Relaxed structures: C2/c CaAl4O7(100) on F-43m BeTe(100)

2 cells of CaAl4O7(100) on 6 of BeTe(100), with [001] along [001]; the film is strained by +3.8% and −4.5% in the plane and +0.6% along its normal. The learned potential PET-MAD placed the film on the substrate, for up to three pairs of terminations. DFT then relaxed up to 6 Å on each side of the interface, with the rest of the substrate held and the rest of the film rigid, and the same atoms of each slab alone.

The interface (48 Al, 42 Be, 12 Ca, 84 O and 42 Te atoms), relaxed in r2SCAN+rVV10:
228
Lattice="3.9915 3.9915 0 -11.9745 11.9745 0 0 0 50.4" pbc="T T F"
Te -1.991 3.789 6.827
Te 1.998 4.192 6.829
Te -5.982 7.781 6.827
Te -1.994 8.183 6.829
Te -9.974 11.772 6.827
Te -5.985 12.175 6.829
Be -1.915 5.987 7.072
Be -5.907 9.978 7.072
Be -9.898 13.97 7.072
Be 0.003 0.01 8.292
Be -3.988 4.002 8.292
Be 0.004 3.984 8.294
Be -7.98 7.993 8.292
Be -3.988 7.975 8.294
Be -7.98 11.967 8.294
Te -0.015 5.99 9.741
Te -4.006 9.981 9.741
Te -7.998 13.973 9.741
Te 0.015 1.995 9.75
Te -3.977 5.987 9.75
Te -7.968 9.978 9.75
Be -1.996 1.996 11.147
Be 1.996 1.996 11.147
Be -5.987 5.987 11.147
Be -1.996 5.987 11.147
Be -9.979 9.979 11.147
Be -5.987 9.979 11.147
Te -1.996 3.991 12.559
Te 1.996 3.991 12.559
Te -5.987 7.983 12.559
Te -1.996 7.983 12.559
Te -9.979 11.975 12.559
Te -5.987 11.975 12.559
Be 0 0 13.97
Be -3.991 3.991 13.97
Be 0 3.991 13.97
Be -7.983 7.983 13.97
Be -3.992 7.983 13.97
Be -7.983 11.975 13.97
Te 0 1.996 15.381
Te -3.992 5.987 15.381
Te 0 5.987 15.381
Te -7.983 9.979 15.381
Te -3.991 9.979 15.381
Te -7.983 13.97 15.381
Be -1.996 1.996 16.792
Be 1.996 1.996 16.792
Be -5.987 5.987 16.792
Be -1.996 5.987 16.792
Be -9.979 9.979 16.792
Be -5.987 9.979 16.792
Te -1.996 3.991 18.203
Te 1.996 3.991 18.203
Te -5.987 7.983 18.203
Te -1.996 7.983 18.203
Te -9.979 11.975 18.203
Te -5.987 11.975 18.203
Be -3.975 4.017 19.588
Be 0.003 3.978 19.605
Be -4.001 8.038 19.611
Be -7.991 11.957 19.62
Be -3.995 11.953 19.627
Be -7.986 15.957 19.6
Te 0.02 1.961 21.022
Te -4.002 6.047 20.952
Te 0.059 5.993 20.95
Te -8.007 9.937 21.045
Te -8.041 13.967 20.999
Te -3.998 10.006 21.119
Be -1.976 6.152 22.258
Be -1.962 2.076 22.394
Be -6.068 13.949 22.372
Be -5.891 5.933 22.474
Be -6.049 9.981 22.503
Be -9.999 13.884 22.487
Te -1.931 4.16 23.529
Te -1.692 7.944 23.806
Te -10.258 11.894 23.825
Te -6.234 12.016 23.885
Te -5.834 7.949 24.019
Te 2.023 3.798 24.092
Be -3.634 8.701 24.775
Be -8.412 12.368 25.139
Be -0.261 3.63 25.165
Ca -8.041 9.586 25.445
O -0.538 2.24 25.712
Ca 1.127 6.62 25.81
O -3.663 9.766 25.818
O 0.092 4.586 26.49
O -8.511 12.005 26.649
O -5.044 5.805 26.783
O -6.431 10.473 26.838
Al 1.535 3.655 26.86
Al -6.353 6.815 26.853
O -5.741 13.352 26.918
Al -0.048 1.203 26.974
O -0.722 7.029 27.027
O -11.44 11.585 27.044
O -2.508 4.52 27.059
Al -4.901 9.727 27.074
Al -9.898 11.024 27.443
Al -6.83 12.065 27.387
Al -4.179 4.596 27.528
Al -1.152 5.449 27.49
O 1.169 2.23 27.828
O 2.36 4.904 27.812
O -5.363 8.185 27.783
O -3.809 10.862 27.943
O -9.586 10.884 29.203
O -7.002 12.242 29.16
O -4.032 4.678 29.315
O -1.128 5.732 29.293
Al -4.879 7.949 29.518
Al 1.249 2.079 29.62
Al 2.194 5.082 29.595
Al -3.86 11.011 29.696
O -3.319 7.359 29.988
O -2.456 2.572 30.128
Al -2.765 5.722 30.08
Al -0.12 7.055 30.088
Al -5.893 13.342 30.123
O -0.133 1.16 30.176
O 1.281 3.725 30.218
O -4.811 9.613 30.189
Al -8.478 11.95 30.151
O -9.231 13.476 30.211
O -6.184 7.022 30.253
O -8.395 8.543 30.265
Ca -0.742 3.382 31.622
O -2.39 5.024 31.619
O -0.826 7.448 31.621
Ca -2.474 9.093 31.621
Ca -6.729 9.37 31.622
O -8.377 11.011 31.619
O -6.814 13.435 31.621
Ca -8.461 15.081 31.621
O -1.007 1.504 33.072
O 1.648 2.842 33.071
O 0.106 5.03 33.077
Al -3.255 5.247 33.117
O -4.81 5.953 33.072
Al -0.598 6.588 33.119
O -6.994 7.491 33.072
O -4.339 8.829 33.071
O -5.882 11.017 33.077
Al -9.242 11.234 33.117
O -10.797 11.941 33.072
Al -6.586 12.575 33.119
Al 0.665 1.502 33.653
Al 1.644 4.516 33.653
Al -5.323 7.489 33.653
Al -4.343 10.504 33.653
O -3.439 3.691 33.994
O -2.158 6.398 33.992
O -9.427 9.678 33.994
O -8.145 12.385 33.992
O 0.587 1.734 35.426
O 1.867 4.442 35.427
O -5.4 7.721 35.426
O -4.12 10.429 35.427
Al -3.215 3.615 35.768
Al -2.237 6.629 35.765
Al -9.202 9.603 35.768
Al -8.224 12.616 35.765
Al -0.973 1.544 36.3
Al 1.684 2.884 36.302
O -1.677 3.102 36.344
O -3.219 5.289 36.347
O -0.565 6.627 36.349
Al -6.96 7.532 36.3
O -2.746 8.166 36.344
Al -4.303 8.871 36.302
O -7.664 9.089 36.344
O -9.207 11.276 36.347
O -6.552 12.614 36.349
O -8.733 14.154 36.344
O 0.818 3.105 37.799
O 3.246 4.672 37.797
Ca -0.83 4.75 37.799
Ca -1.094 9.018 37.8
O -5.169 9.092 37.799
Ca -6.817 10.738 37.799
O -2.742 10.659 37.797
Ca -7.081 15.006 37.8
O -4.114 6.745 38.893
O -10.101 12.732 38.893
Al 1.152 2.251 39.266
O -2.732 4.469 39.302
Al 2.461 4.869 39.344
O -1.284 7.099 39.255
Al -4.835 8.238 39.266
O -8.719 10.457 39.302
Al -3.527 10.857 39.344
O -7.271 13.086 39.255
O 0.9 5.587 39.453
O -5.088 11.574 39.453
Al -2.716 6.194 39.685
Al -8.703 12.181 39.685
Al 0.326 7.127 39.979
Al -5.662 13.114 39.979
O -0.304 1.885 40.19
O 2.29 3.295 40.212
O -6.292 7.873 40.19
O -3.697 9.282 40.212
O -2.845 6.287 41.421
O -8.832 12.274 41.421
Al -0.541 2.319 41.896
O -1.29 3.876 41.91
O 0.05 7.402 41.859
Al -6.528 8.306 41.896
O -7.277 9.864 41.91
O -5.937 13.389 41.859
Al 2.444 3.392 42.04
Al -3.544 9.38 42.04
Al -2.695 4.755 42.328
Al -8.682 10.743 42.328
O 2.339 5.105 42.451
Al -1.695 7.192 42.499
O -3.648 11.092 42.451
Al -7.683 13.179 42.499
O 0.945 2.768 42.681
O -5.043 8.755 42.681
O -2.112 8.793 42.737
O -8.099 14.78 42.737
Ca 0.255 4.921 43.184
Ca -5.732 10.908 43.184
O -1.818 5.788 43.583
O -7.805 11.775 43.583

The strained slab of C2/c CaAl4O7(100) alone (48 Al, 12 Ca and 84 O atoms), relaxed in r2SCAN+rVV10:
144
Lattice="3.9915 3.9915 0 -11.9745 11.9745 0 0 0 32" pbc="T T F"
O 0.232 2.351 7.126
O -5.756 8.338 7.125
Ca -1.83 3.241 7.491
Ca -7.817 9.228 7.491
O -2.517 5.386 8.023
O -1.452 9.328 7.967
O -8.504 11.373 8.023
O -7.44 15.315 7.966
Al 0.111 0.947 8.21
Al -5.877 6.934 8.21
O 0.086 7.03 8.246
O -5.902 13.017 8.246
Al 1.105 3.379 8.385
Al -4.882 9.366 8.385
Al -4.011 4.751 8.666
Al -9.999 10.739 8.666
O -0.296 4.267 8.787
Al -1.03 5.83 8.81
O -6.283 10.254 8.787
Al -7.018 11.817 8.81
O 2.359 4.713 8.857
O -3.629 10.701 8.857
O 1.256 1.852 9.293
O -4.731 7.839 9.293
O -3.857 4.845 10.492
O -1.263 6.258 10.515
O -9.845 10.832 10.492
O -7.25 12.245 10.515
Al 2.088 5.007 10.734
Al -3.899 10.994 10.733
Al 1.139 1.945 11.031
Al -4.848 7.933 11.031
O -2.475 2.553 11.267
O -8.462 8.54 11.266
O 1.147 3.673 11.398
Al -2.719 5.89 11.443
Al -0.043 7.267 11.368
O -4.84 9.66 11.398
Al -8.707 11.877 11.443
Al -6.03 13.254 11.368
O -0.293 1.038 11.454
O -6.28 7.026 11.454
O -3.442 7.386 11.808
O -9.429 13.373 11.808
Ca -0.747 3.392 12.914
O -2.395 5.033 12.911
O -0.831 7.457 12.912
Ca -2.479 9.102 12.912
Ca -6.734 9.379 12.914
O -8.382 11.02 12.911
O -6.818 13.444 12.912
Ca -8.466 15.09 12.912
O -1.012 1.513 14.363
O 1.643 2.851 14.363
O 0.101 5.039 14.369
Al -3.259 5.256 14.409
O -4.815 5.963 14.364
Al -0.603 6.597 14.411
O -6.999 7.5 14.363
O -4.344 8.839 14.363
O -5.886 11.026 14.369
Al -9.247 11.243 14.409
O -10.802 11.95 14.364
Al -6.59 12.585 14.411
Al 0.66 1.511 14.944
Al 1.639 4.525 14.944
Al -5.327 7.498 14.944
Al -4.348 10.513 14.944
O -3.444 3.7 15.285
O -2.163 6.407 15.284
O -9.431 9.687 15.285
O -8.15 12.395 15.284
O 0.582 1.743 16.718
O 1.862 4.451 16.719
O -5.405 7.73 16.718
O -4.125 10.438 16.719
Al -3.22 3.625 17.06
Al -2.241 6.638 17.057
Al -9.207 9.612 17.06
Al -8.229 12.625 17.057
Al -0.978 1.553 17.591
Al 1.68 2.893 17.593
O -1.682 3.111 17.636
O -3.224 5.298 17.639
O -0.569 6.636 17.641
Al -6.965 7.541 17.591
O -2.751 8.175 17.636
Al -4.308 8.881 17.593
O -7.669 9.098 17.636
O -9.211 11.286 17.639
O -6.557 12.624 17.641
O -8.738 14.163 17.636
O 0.813 3.114 19.09
O 3.241 4.681 19.089
Ca -0.835 4.76 19.09
Ca -1.099 9.027 19.091
O -5.174 9.101 19.09
Ca -6.822 10.747 19.09
O -2.746 10.669 19.089
Ca -7.086 15.015 19.091
O -4.118 6.754 20.184
O -10.106 12.742 20.184
O -1.288 7.108 20.546
O -7.276 13.095 20.546
Al 1.147 2.26 20.557
O -2.737 4.479 20.594
Al 2.456 4.878 20.636
Al -4.84 8.248 20.557
O -8.724 10.466 20.594
Al -3.531 10.866 20.636
O 0.895 5.596 20.744
O -5.092 11.583 20.744
Al -2.72 6.203 20.976
Al -8.708 12.19 20.976
Al 0.321 7.136 21.271
Al -5.666 13.123 21.271
O -0.309 1.894 21.482
O 2.285 3.304 21.504
O -6.296 7.882 21.482
O -3.702 9.291 21.504
O -2.849 6.296 22.713
O -8.837 12.283 22.713
Al -0.546 2.328 23.187
O -1.295 3.886 23.201
O 0.045 7.411 23.151
Al -6.533 8.316 23.187
O -7.282 9.873 23.201
O -5.942 13.398 23.151
Al 2.439 3.402 23.331
Al -3.548 9.389 23.331
Al -2.7 4.765 23.619
Al -8.687 10.752 23.619
O 2.334 5.114 23.742
O -3.653 11.101 23.742
Al -1.7 7.201 23.791
Al -7.687 13.188 23.791
O 0.94 2.777 23.973
O -5.048 8.764 23.973
O -2.117 8.802 24.029
O -8.104 14.789 24.029
Ca 0.25 4.93 24.475
Ca -5.737 10.918 24.475
O -1.823 5.797 24.875
O -7.81 11.785 24.875

The interface (48 Al, 42 Be, 12 Ca, 84 O and 42 Te atoms), relaxed in r2SCAN+rVV10:
228
Lattice="3.9915 3.9915 0 -11.9745 11.9745 0 0 0 53.76" pbc="T T F"
Te -1.99 3.984 7.451
Te -5.982 7.976 7.451
Te -9.973 11.967 7.451
Be -3.439 3.992 9.209
Be -0.546 3.994 9.216
Be -7.43 7.983 9.209
Be -4.538 7.985 9.216
Be -11.422 11.975 9.209
Be -8.529 11.977 9.216
Te 0 1.996 10.461
Te -3.992 5.988 10.461
Te 0.001 5.991 10.463
Te -7.983 9.979 10.461
Te -3.99 9.982 10.463
Te -7.981 13.974 10.463
Be 1.996 2.022 11.886
Be -1.996 6.014 11.886
Be 1.996 5.963 11.886
Be -5.987 10.005 11.886
Be -1.996 9.955 11.886
Be -5.987 13.946 11.886
Te -1.996 3.991 13.289
Te 1.996 3.991 13.289
Te -5.987 7.983 13.289
Te -1.996 7.983 13.289
Te -9.979 11.975 13.289
Te -5.987 11.975 13.289
Be 0 0 14.7
Be -3.991 3.991 14.7
Be 0 3.991 14.7
Be -7.983 7.983 14.7
Be -3.992 7.983 14.7
Be -7.983 11.975 14.7
Te 0 1.996 16.111
Te -3.992 5.987 16.111
Te 0 5.987 16.111
Te -7.983 9.979 16.111
Te -3.991 9.979 16.111
Te -7.983 13.97 16.111
Be -1.996 1.996 17.523
Be 1.996 1.996 17.523
Be -5.987 5.987 17.523
Be -1.996 5.987 17.523
Be -9.979 9.979 17.523
Be -5.987 9.979 17.523
Te -1.996 3.991 18.934
Te 1.996 3.991 18.934
Te -5.987 7.983 18.934
Te -1.996 7.983 18.934
Te -9.979 11.975 18.934
Te -5.987 11.975 18.934
Be 0 0 20.345
Be -3.991 3.991 20.345
Be 0 3.991 20.345
Be -7.983 7.983 20.345
Be -3.992 7.983 20.345
Be -7.983 11.975 20.345
Te -0.008 2.001 21.693
Te -0.042 5.993 21.725
Te -7.947 13.972 21.722
Te -4.024 5.978 21.781
Te -7.965 9.971 21.76
Te -3.995 9.973 21.79
Be -2.022 2.075 23.071
Be -9.969 13.934 23.054
Be -2.007 5.89 23.177
Be -2.026 9.893 23.223
Be -5.984 10.002 23.186
Be -9.964 10.068 23.157
Te 1.996 4.013 24.367
Te -9.847 12.034 24.541
Te -2.151 3.962 24.585
Te -5.978 7.956 24.601
Te -6.052 12.041 24.628
Te -2.014 7.853 24.703
Be -0.054 3.431 25.402
Be 0.042 0.497 25.467
Be -8.008 8.498 25.648
Be -4.013 7.323 25.832
Be -7.507 12.307 26.697
Be -0.98 7.828 26.993
Te 0.104 1.998 27.171
Te -8.024 10.075 27.326
Te -4.457 6.014 27.684
O -7.207 13.028 27.945
O -0.922 6.822 28.08
Ca 0.903 5.346 28.377
Ca -5.564 11.38 28.926
O -2.379 3.184 29.466
O -3.369 10.804 29.523
Al -7.843 13.436 29.523
Al -1.68 7.254 29.636
O -3.211 7.936 29.613
Al -3.106 4.708 29.676
O 2.79 4.848 29.732
O 0.345 3.65 29.825
O -5.663 9.357 29.796
O -9.433 13.872 29.781
Al -8.996 10.562 29.88
Al -0.927 2.513 30.199
O -8.582 8.964 30.24
Al -3.95 9.319 30.213
Al 2.008 3.42 30.317
Al -6.956 8.31 30.285
O -7.768 11.767 30.369
O -6.702 14.561 30.376
O -1.926 5.718 30.523
O -0.602 8.344 30.564
O -0.747 2.406 31.999
O -6.61 8.235 32.025
O -3.923 9.552 32.01
O 2.046 3.58 32.089
Al -7.629 11.651 32.222
Al -6.748 14.685 32.217
Al -1.712 5.576 32.315
Al -0.734 8.56 32.34
O -9.038 10.72 32.694
Al -5.511 9.404 32.833
O -6.173 10.995 32.846
O -7.604 13.289 32.837
Al 0.448 3.463 32.864
O -3.046 4.587 32.889
Al 3.094 4.827 32.852
O -0.184 5.057 32.897
O -1.716 7.232 32.923
Al -2.857 10.708 32.894
O -11.278 12.168 32.899
O -5.269 6.065 32.971
O 0.709 2.632 34.364
O 2.277 5.059 34.363
Ca 0.636 6.707 34.366
Ca -3.632 6.971 34.364
O -5.278 8.619 34.364
O -3.711 11.047 34.363
Ca -5.352 12.695 34.366
Ca -9.62 12.959 34.364
O -1.708 3.564 35.821
O -3.896 5.106 35.815
O -1.243 6.443 35.815
O -2.781 8.627 35.816
O -7.696 9.551 35.821
O -9.883 11.094 35.815
O -7.23 12.43 35.815
O -8.768 14.614 35.816
Al -0.15 2.86 35.863
Al 2.5 4.195 35.861
Al -6.137 8.847 35.863
Al -3.487 10.182 35.861
Al -2.222 5.102 36.396
Al -1.245 8.114 36.396
Al -8.209 11.089 36.396
Al -7.232 14.102 36.396
O -0.34 1.3 36.736
O 0.944 4.01 36.737
O -6.327 7.288 36.736
O -5.043 9.998 36.737
O -2.296 5.325 38.171
O -1.013 8.037 38.17
O -8.284 11.312 38.171
O -7 14.024 38.17
Al -0.11 1.222 38.509
Al 0.869 4.235 38.512
Al -6.097 7.209 38.509
Al -5.119 10.222 38.512
Al -3.854 5.143 39.046
Al -1.202 6.477 39.043
Al -9.841 11.13 39.046
Al -7.19 12.464 39.043
O -0.111 2.894 39.093
O 2.542 4.231 39.091
O 0.355 5.773 39.088
O -4.559 6.699 39.088
O -6.098 8.881 39.093
O -3.445 10.218 39.091
O -5.632 11.76 39.088
O -10.546 12.687 39.088
Ca 2.28 2.365 40.544
Ca -1.988 2.629 40.542
O -3.633 4.277 40.542
O -2.066 6.704 40.541
Ca -3.707 8.352 40.544
Ca -7.975 8.616 40.542
O -9.62 10.264 40.542
O -8.053 12.691 40.541
O -1.989 9.323 41.636
O -7.976 15.311 41.636
O 0.36 2.175 41.998
Al -4.487 4.611 42.009
O 1.723 4.718 42.046
O -5.627 8.162 41.998
Al -10.474 10.598 42.009
O -4.265 10.705 42.046
Al -1.869 5.919 42.088
Al -7.856 11.906 42.088
O -1.151 4.358 42.196
O -7.139 10.345 42.196
Al -0.545 0.743 42.428
Al -6.532 6.73 42.428
Al 0.388 3.784 42.723
Al -5.599 9.771 42.723
O -0.862 7.145 42.934
O -6.849 13.133 42.934
O -3.443 5.748 42.956
O -9.431 11.736 42.956
O -0.451 0.614 44.165
O -6.438 6.601 44.165
O 0.663 3.508 44.603
Al -0.428 6.909 44.639
O -5.324 9.496 44.603
Al -6.415 12.896 44.639
O 1.13 6.16 44.654
O -4.858 12.147 44.654
Al -3.346 5.902 44.784
Al -9.333 11.889 44.784
Al 2.009 4.755 45.072
Al -3.978 10.742 45.072
Al 0.453 1.763 45.243
O -1.633 5.797 45.194
Al -5.534 7.75 45.243
O -7.621 11.785 45.194
O -3.97 4.403 45.425
O -9.958 10.39 45.425
O -3.933 7.334 45.481
O -9.92 13.321 45.481
Ca -1.817 3.713 45.928
Ca -7.804 9.7 45.928
O -0.95 1.641 46.327
O -6.937 7.628 46.327
